Relaxed crystal structures

Nb5Te4 (I4/m), relaxed in LDA:
{"group": "I4/m", "cell": {"a": 10.213, "c": 3.608}, "sites": [["Nb", "2a", 0, 0, 0], ["Nb", "8h", 0.3108, 0.3785, 0], ["Te", "8h", 0.0588, 0.2864, 0]]}

NbTe3 (Cmcm), relaxed in r2SCAN:
{"group": "Cmcm", "cell": {"a": 3.666, "b": 13.902, "c": 8.741}, "sites": [["Nb", "4c", 0, 0.2392, 0.25], ["Te", "4c", 0, 0.5863, 0.25], ["Te", "8f", 0, 0.1509, 0.5654]]}
